Relaxed surfaces of Ge5Te4S (Imm2)

Miller indices refer to the conventional cell with roughly a = 4.1 Å, b = 29.5 Å, c = 4.4 Å. A slab's termination, or an adsorbate's site, needn't be the most stable one. Unless it was free, the lattice is the bulk crystal's, which may come from another functional.

A (010) slab (5 Ge, 1 S and 4 Te atoms), relaxed in r2SCAN+rVV10:
10
Lattice="4.0704 0 0 0 4.3448 0 0 0 25.9452" pbc="T T F"
Te 2.035 2.765 7.194
Ge 0 0.252 7.318
Ge 2.035 2.509 10.042
Te 0 0.589 10.068
Ge 0 0.001 12.973
S 2.035 2.884 12.973
Te 0 0.589 15.878
Ge 2.035 2.509 15.903
Ge 0 0.252 18.627
Te 2.035 2.765 18.751

A (010) slab with CO added as an adsorbate (1 C, 20 Ge, 1 O, 4 S and 16 Te atoms), relaxed in r2SCAN+rVV10 with the first 24 atoms held:
42
Lattice="0 8.6896 0 -8.1409 -4.3448 0 0 0 25.9452" pbc="T T F"
Te -6.106 -1.58 5.944
Te -6.106 2.765 5.944
Te -2.035 2.765 5.944
Te -2.035 7.11 5.944
Ge -4.07 0.252 6.068
Ge 0 0.252 6.068
Ge -4.07 4.596 6.068
Ge 0 4.596 6.068
Ge -6.106 -1.836 8.792
Te -4.07 0.589 8.818
Te 0 0.589 8.818
Ge -6.106 2.509 8.792
Ge -2.035 2.509 8.792
Te -4.07 4.934 8.818
Te 0 4.934 8.818
Ge -2.035 6.854 8.792
S -6.106 -1.461 11.723
Ge -4.07 0.001 11.723
Ge 0 0.001 11.723
S -6.106 2.884 11.723
S -2.035 2.884 11.723
Ge -4.07 4.345 11.723
Ge 0 4.345 11.723
S -2.035 7.229 11.723
Te -8.139 -3.755 14.65
Ge -6.105 -1.843 14.703
Te -8.139 0.589 14.654
Te -4.072 0.588 14.653
Ge -6.106 2.506 14.714
Ge -2.034 2.502 14.701
Te -4.066 4.934 14.653
Ge -2.032 6.851 14.715
Ge -8.137 -4.099 17.356
Ge -4.071 0.247 17.354
Ge -4.067 4.592 17.354
Ge 0 4.59 17.355
Te -6.106 -1.587 17.492
Te -6.104 2.762 17.5
Te -2.034 2.756 17.487
Te -2.034 7.107 17.502
C -8.116 -3.677 20.32
O -0.115 1.691 20.774

A (010) slab (20 Ge, 4 S and 16 Te atoms), relaxed in r2SCAN+rVV10 with the first 24 atoms held:
40
Lattice="0 8.6896 0 -8.1409 -4.3448 0 0 0 25.9452" pbc="T T F"
Te -6.106 -1.58 5.944
Te -6.106 2.765 5.944
Te -2.035 2.765 5.944
Te -2.035 7.11 5.944
Ge -4.07 0.252 6.068
Ge 0 0.252 6.068
Ge -4.07 4.596 6.068
Ge 0 4.596 6.068
Ge -6.106 -1.836 8.792
Te -4.07 0.589 8.818
Te 0 0.589 8.818
Ge -6.106 2.509 8.792
Ge -2.035 2.509 8.792
Te -4.07 4.934 8.818
Te 0 4.934 8.818
Ge -2.035 6.854 8.792
S -6.106 -1.461 11.723
Ge -4.07 0.001 11.723
Ge 0 0.001 11.723
S -6.106 2.884 11.723
S -2.035 2.884 11.723
Ge -4.07 4.345 11.723
Ge 0 4.345 11.723
S -2.035 7.229 11.723
Te -8.139 -3.755 14.65
Ge -6.105 -1.843 14.703
Te -8.139 0.589 14.654
Te -4.072 0.588 14.653
Ge -6.106 2.506 14.714
Ge -2.034 2.502 14.701
Te -4.066 4.934 14.653
Ge -2.032 6.851 14.715
Ge -8.137 -4.099 17.356
Ge -4.071 0.247 17.354
Ge -4.067 4.592 17.354
Ge 0 4.59 17.355
Te -6.106 -1.587 17.492
Te -6.104 2.762 17.5
Te -2.034 2.756 17.487
Te -2.034 7.107 17.502

A (010) slab (20 Ge, 4 S and 16 Te atoms), relaxed in HSE06+D4 with the first 24 atoms held:
40
Lattice="0 8.6896 0 -8.1409 -4.3448 0 0 0 25.9452" pbc="T T F"
Te -6.106 -1.58 5.944
Te -6.106 2.765 5.944
Te -2.035 2.765 5.944
Te -2.035 7.11 5.944
Ge -4.07 0.252 6.068
Ge 0 0.252 6.068
Ge -4.07 4.596 6.068
Ge 0 4.596 6.068
Ge -6.106 -1.836 8.792
Te -4.07 0.589 8.818
Te 0 0.589 8.818
Ge -6.106 2.509 8.792
Ge -2.035 2.509 8.792
Te -4.07 4.934 8.818
Te 0 4.934 8.818
Ge -2.035 6.854 8.792
S -6.106 -1.461 11.723
Ge -4.07 0.001 11.723
Ge 0 0.001 11.723
S -6.106 2.884 11.723
S -2.035 2.884 11.723
Ge -4.07 4.345 11.723
Ge 0 4.345 11.723
S -2.035 7.229 11.723
Te -4.07 0.612 14.64
Te 0 0.612 14.64
Te -4.07 4.956 14.64
Te 0 4.956 14.64
Ge -6.106 -1.849 14.689
Ge -6.106 2.495 14.689
Ge -2.035 2.495 14.689
Ge -2.035 6.84 14.689
Ge -4.07 0.235 17.343
Ge 0 0.235 17.343
Ge -4.07 4.58 17.343
Ge 0 4.58 17.343
Te -6.106 -1.572 17.468
Te -6.106 2.773 17.468
Te -2.035 2.773 17.468
Te -2.035 7.118 17.468

A (010) slab with CO added as an adsorbate (1 C, 20 Ge, 1 O, 4 S and 16 Te atoms), relaxed in HSE06+D4 with the first 24 atoms held:
42
Lattice="0 8.6896 0 -8.1409 -4.3448 0 0 0 25.9452" pbc="T T F"
Te -6.106 -1.58 5.944
Te -6.106 2.765 5.944
Te -2.035 2.765 5.944
Te -2.035 7.11 5.944
Ge -4.07 0.252 6.068
Ge 0 0.252 6.068
Ge -4.07 4.596 6.068
Ge 0 4.596 6.068
Ge -6.106 -1.836 8.792
Te -4.07 0.589 8.818
Te 0 0.589 8.818
Ge -6.106 2.509 8.792
Ge -2.035 2.509 8.792
Te -4.07 4.934 8.818
Te 0 4.934 8.818
Ge -2.035 6.854 8.792
S -6.106 -1.461 11.723
Ge -4.07 0.001 11.723
Ge 0 0.001 11.723
S -6.106 2.884 11.723
S -2.035 2.884 11.723
Ge -4.07 4.345 11.723
Ge 0 4.345 11.723
S -2.035 7.229 11.723
Ge -6.102 -1.866 14.735
Te -4.072 0.589 14.667
Te -0.01 0.633 14.653
Ge -2.051 2.487 14.719
Te -4.078 4.929 14.664
Te -0.008 4.88 14.672
Ge -6.126 2.428 14.758
Ge -2.028 6.775 14.762
Ge -4.069 0.208 17.369
Ge -0.003 0.212 17.353
Ge -0.009 4.549 17.377
Ge -4.085 4.555 17.366
Te -6.109 -1.599 17.519
Te -6.12 2.747 17.535
Te -2.049 2.75 17.495
Te -2.033 7.091 17.542
C -0.066 0.636 20.384
O -0.234 1.628 20.881

A (010) slab (5 Ge, 1 S and 4 Te atoms), relaxed in r2SCAN+rVV10 with the first 2 atoms held:
10
Lattice="4.0704 0 0 0 4.3448 0 0 0 26.1077" pbc="T T F"
Te 0 0.585 12.912
Ge 2.035 2.465 12.973
Ge 2.035 2.181 7.148
S 0 0.696 7.3
Ge 0 0.384 9.715
Te 2.035 2.801 9.862
Te 2.035 2.785 15.904
Ge 0 0.35 15.966
Ge 2.035 2.464 18.676
Te 0 0.643 18.847

A (152) slab (30 Ge, 6 S and 24 Te atoms), relaxed in r2SCAN+rVV10 with the first 20 atoms held:
60
Lattice="9.2277 0 0 4.3637 15.3742 0 0 0 24.1156" pbc="T T F"
Te 9.507 2.586 10.79
Te 6.685 5.632 10.772
Te 3.866 8.823 10.81
Te 10.28 11.864 10.808
S 7.497 14.891 10.862
Ge 10.008 14.772 11.226
Ge 2.965 2.239 11.422
Ge 9.365 5.471 11.456
Ge 6.547 8.548 11.457
Ge 3.737 11.769 11.522
Te 5.916 1.989 12.611
Te 3.094 5.035 12.593
Te 9.503 8.226 12.631
Te 6.689 11.267 12.629
S 13.134 14.294 12.683
Ge 6.417 14.175 13.047
Ge 8.602 1.642 13.243
Ge 5.774 4.874 13.277
Ge 2.956 7.95 13.278
Ge 9.374 11.172 13.343
Te 7.488 3.412 7.153
Te 4.648 6.649 7.168
Te 11.042 9.798 7.177
Te 8.193 12.868 7.219
S 1.043 0.48 7.716
Ge 7.22 6.06 8.013
Ge 0.86 2.875 8.056
Ge 4.388 9.294 8.054
Ge 10.787 12.41 8.063
Ge 3.364 0.073 8.385
Te 3.914 3.096 8.927
Te 10.303 6.19 8.953
Te 7.474 9.277 8.958
Te 4.647 12.4 8.99
S 6.696 0.129 9.15
Ge 6.571 2.57 9.573
Ge 3.728 5.823 9.598
Ge 10.136 8.908 9.593
Ge 7.324 11.973 9.616
Ge 13.496 15.104 9.709
S 9.656 13.825 14.215
Te 2.363 1.502 14.356
Te 8.751 4.532 14.39
Te 5.936 7.668 14.437
Te 3.108 10.705 14.373
Ge 12.073 13.66 14.788
Ge 5.052 1.032 14.999
Ge 2.215 4.316 15.067
Ge 8.635 7.384 15.074
Ge 5.812 10.454 15.078
S 6.27 13.465 15.746
Te 8.032 0.855 16.283
Te 5.187 3.96 16.288
Te 2.355 7.123 16.34
Te 8.765 10.424 16.28
Ge 8.57 13.273 16.39
Ge 1.562 0.29 16.685
Ge 7.86 3.612 16.827
Ge 11.429 9.902 16.818
Ge 5.026 6.699 16.863

A (101) slab (40 Ge, 8 S and 32 Te atoms), relaxed in r2SCAN+rVV10 with the first 20 atoms held:
80
Lattice="11.9072 0 0 -2.9768 14.6085 0 0 0 26.142" pbc="T T F"
Ge 0.4 0 13.071
Ge 6.354 0 13.071
Ge 3.592 2.761 13.272
Ge 9.545 2.761 13.272
Ge 0.601 5.843 13.259
Ge 6.555 5.843 13.259
Ge 3.578 8.766 13.259
Ge 9.532 8.766 13.259
Ge 0.615 11.848 13.272
Ge 6.568 11.848 13.272
S 3.853 0 13.517
S 9.807 0 13.517
Te 0.821 2.893 13.465
Te 6.775 2.893 13.465
Te 3.791 5.782 13.459
Te 9.745 5.782 13.459
Te 0.815 8.826 13.459
Te 6.768 8.826 13.459
Te -2.155 11.715 13.465
Te 3.798 11.715 13.465
Te 6.554 2.566 7.345
Te 0.568 2.928 7.319
Te 3.658 5.66 7.288
Te 9.581 5.825 7.316
Te 6.588 8.719 7.288
Te 0.632 8.808 7.3
Te -2.379 11.707 7.259
Te 3.598 11.743 7.28
Ge 3.328 2.856 7.519
Ge 0.403 5.964 7.538
Ge 9.353 8.761 7.534
Ge 3.372 8.978 7.508
Ge 6.357 11.518 7.518
Ge 0.156 0.029 7.622
Ge 9.339 2.502 7.648
Ge 6.399 5.377 7.551
Ge 0.359 12.176 7.553
S 0.319 14.516 7.657
S 9.576 0.086 7.797
Ge 0.042 14.585 9.936
Ge 6.415 2.429 10.018
Ge 0.477 2.918 10.034
Ge 3.486 5.86 10.024
Ge 9.427 5.878 10.041
Ge 6.423 8.629 10.03
Ge 0.47 8.868 10.023
Ge 9.394 11.908 9.967
Ge 3.49 12.005 9.991
S -2.428 14.546 9.976
Te 3.608 2.812 10.246
Te 3.634 8.751 10.242
Ge 6.218 14.556 10.17
Te 6.621 5.718 10.294
Te 0.672 5.799 10.28
Te 9.585 8.837 10.259
Te 0.66 11.707 10.299
Te 6.581 11.661 10.254
S 3.77 14.504 10.253
Te 9.571 2.95 10.362
S -2.089 14.554 15.546
S 6.88 -0.001 15.713
Ge 0.306 14.588 15.822
Ge 9.368 0.084 15.866
Ge 7.171 3.368 16.04
Ge 6.585 9.023 16.138
Ge -2.314 12.116 16.107
Te 3.817 2.82 16.184
Ge 0.765 3.072 16.172
Ge 3.688 5.943 16.155
Ge 9.692 6.07 16.163
Te 3.837 8.841 16.203
Te 9.781 8.831 16.189
Ge 0.609 8.934 16.151
Ge 3.582 11.815 16.155
Te 6.793 11.779 16.207
Te 9.794 2.893 16.346
Te 0.913 5.804 16.261
Te 0.824 11.699 16.273
Te 6.893 5.944 16.355
Ge 6.019 1.535 17.313

A (211) slab (60 Ge, 12 S and 48 Te atoms), relaxed in r2SCAN+rVV10 with the first 44 atoms held:
120
Lattice="14.9087 0 0 -3.6437 18.8423 0 0 0 25.3542" pbc="T T F"
Te 11.354 3.868 10.809
Te 9.532 13.289 10.809
Ge 8.508 3.039 10.867
Ge 6.686 12.46 10.867
Te 5.542 2.735 11.178
Te 3.72 12.157 11.178
Ge 2.621 1.918 11.253
Ge 0.799 11.339 11.253
Ge 12.119 0.872 11.6
S -0.136 1.716 11.578
Ge 10.298 10.293 11.6
S -1.958 11.137 11.578
Te 9.119 0.544 11.906
Te 7.297 9.965 11.906
Ge 4.416 9.138 11.97
Ge 2.594 18.56 11.97
Ge -1.269 7.785 12.222
Ge -3.091 17.206 12.222
Te 1.482 8.849 12.284
Te -0.339 18.271 12.284
Te 10.721 7.753 12.648
Te 8.899 17.174 12.648
Ge 7.875 6.924 12.706
Ge 6.053 16.345 12.706
Te 4.909 6.62 13.018
Te 3.087 16.042 13.018
Ge 1.988 5.803 13.092
Ge 0.166 15.224 13.092
Ge 11.486 4.757 13.44
S -0.769 5.601 13.418
Ge 9.665 14.178 13.44
S -2.591 15.022 13.418
Te 8.486 4.429 13.746
Te 6.664 13.85 13.746
Ge 5.605 3.602 13.81
Ge 3.783 13.023 13.81
Ge -0.08 2.249 14.061
Te 2.671 3.313 14.123
Ge -1.902 11.67 14.061
Te 0.849 12.734 14.123
Ge 9.064 1.388 14.545
Te 11.91 2.217 14.488
Ge 7.242 10.809 14.545
Te 10.088 11.638 14.488
Te 11.162 5.618 7.135
Te 5.069 4.584 7.377
Ge 8.488 5.053 7.425
Te 3.314 13.991 7.444
Ge 2.426 3.987 7.76
Ge 0.675 13.412 7.757
Te 8.541 2.395 8.162
Ge 11.809 3.081 8.179
Te 6.678 11.824 8.177
S 14.191 3.427 8.343
Ge 10.043 12.235 8.273
S 12.401 12.667 8.381
Te 2.667 1.363 8.497
Ge 5.765 2.129 8.452
Te 0.867 10.771 8.5
Ge 3.982 11.494 8.475
Te 12.041 0.011 8.939
Te 10.138 9.555 8.882
Ge -0.116 1.23 9.157
Ge 7.355 9.293 9.184
Ge -1.858 10.512 9.159
Te 4.375 8.348 9.293
Te 2.56 17.772 9.303
Ge 5.737 18.24 9.35
Ge 11.198 6.49 9.733
Ge 1.713 7.818 9.672
Ge -0.111 17.232 9.693
Ge 5.245 5.623 9.912
Te 7.962 6.177 9.9
S -1.317 6.901 10.003
Ge 3.354 15.044 9.981
Te 6.086 15.576 10.042
Ge 9.356 16.216 10.049
S -3.169 16.391 10.044
Te 2.154 5.062 10.315
Te 0.304 14.465 10.326
Ge -0.627 4.474 10.542
Ge -2.458 13.698 10.598
Te 6.082 1.01 14.894
Te 4.219 10.437 14.891
S -1.47 9.598 15.125
S 0.255 0.148 15.248
Ge 1.421 9.679 15.248
Ge 3.37 0.269 15.282
Ge 10.747 8.515 15.274
Te 7.804 8.198 15.518
Ge 5.031 7.391 15.59
Ge 3.169 16.784 15.628
Te 5.979 17.725 15.559
Ge 9.112 18.208 15.589
Ge -2.431 15.477 15.738
Ge -0.609 5.943 15.773
Te 1.977 7.047 15.945
Te 0.198 16.477 15.983
Ge 8.672 5.321 16.304
Te 11.307 6.009 16.355
Ge 6.825 14.487 16.433
Te 9.497 15.308 16.442
S -2.098 13.163 16.586
S -0.301 3.536 16.723
Ge 2.848 4.025 16.792
Te 5.508 4.749 16.786
Ge 0.974 13.469 16.774
Te 3.638 14.173 16.827
Ge 10.507 12.75 16.989
Ge 12.248 3.074 17.074
Ge -1.665 10.694 17.245
Te 7.166 11.946 17.309
Ge 0.381 1.272 17.38
Ge 6.29 2.18 17.381
Te 8.985 2.678 17.441
Ge 4.495 11.601 17.375
Te 3.13 1.453 17.782
Te 1.001 10.872 17.771
Ge 9.681 0.053 18.048
Te 12.367 0.434 18.178
